Relaxed crystal structures

InSn6Se8 (R-3), relaxed in r2SCAN+rVV10:
{"group": "R-3", "cell": {"a": 9.762, "c": 15.797}, "sites": [["In", "3a", 0, 0, 0], ["Sn", "18f", -0.0027, 0.2466, 0.3768], ["Se", "6c", 0, 0, 0.2948], ["Se", "18f", 0.0235, 0.7718, 0.0954]]}

InSn2Ge4Te8 (P-1), relaxed in r2SCAN+rVV10:
{"group": "P-1", "cell": {"a": 7.849, "b": 8.136, "c": 7.848, "alpha": 77.43, "beta": 79.16, "gamma": 77.48}, "sites": [["In", "1a", 0, 0, 0], ["Sn", "2i", 0.3861, 0.6098, 0.143], ["Ge", "2i", 0.1141, 0.3667, 0.5995], ["Ge", "2i", 0.5916, 0.1098, 0.3714], ["Te", "2i", 0.2703, 0.2789, 0.2821], ["Te", "2i", 0.1307, 0.8361, 0.3467], ["Te", "2i", 0.3296, 0.1375, 0.8296], ["Te", "2i", 0.8209, 0.3129, 0.1445]]}

InGe6Te8 (R-3), relaxed in optB88-vdW:
{"group": "R-3", "cell": {"a": 10.015, "c": 15.952}, "sites": [["In", "3a", 0, 0, 0], ["Ge", "18f", 0.0069, 0.2419, 0.3673], ["Te", "6c", 0, 0, 0.2769], ["Te", "18f", 0.0394, 0.7661, 0.1012]]}
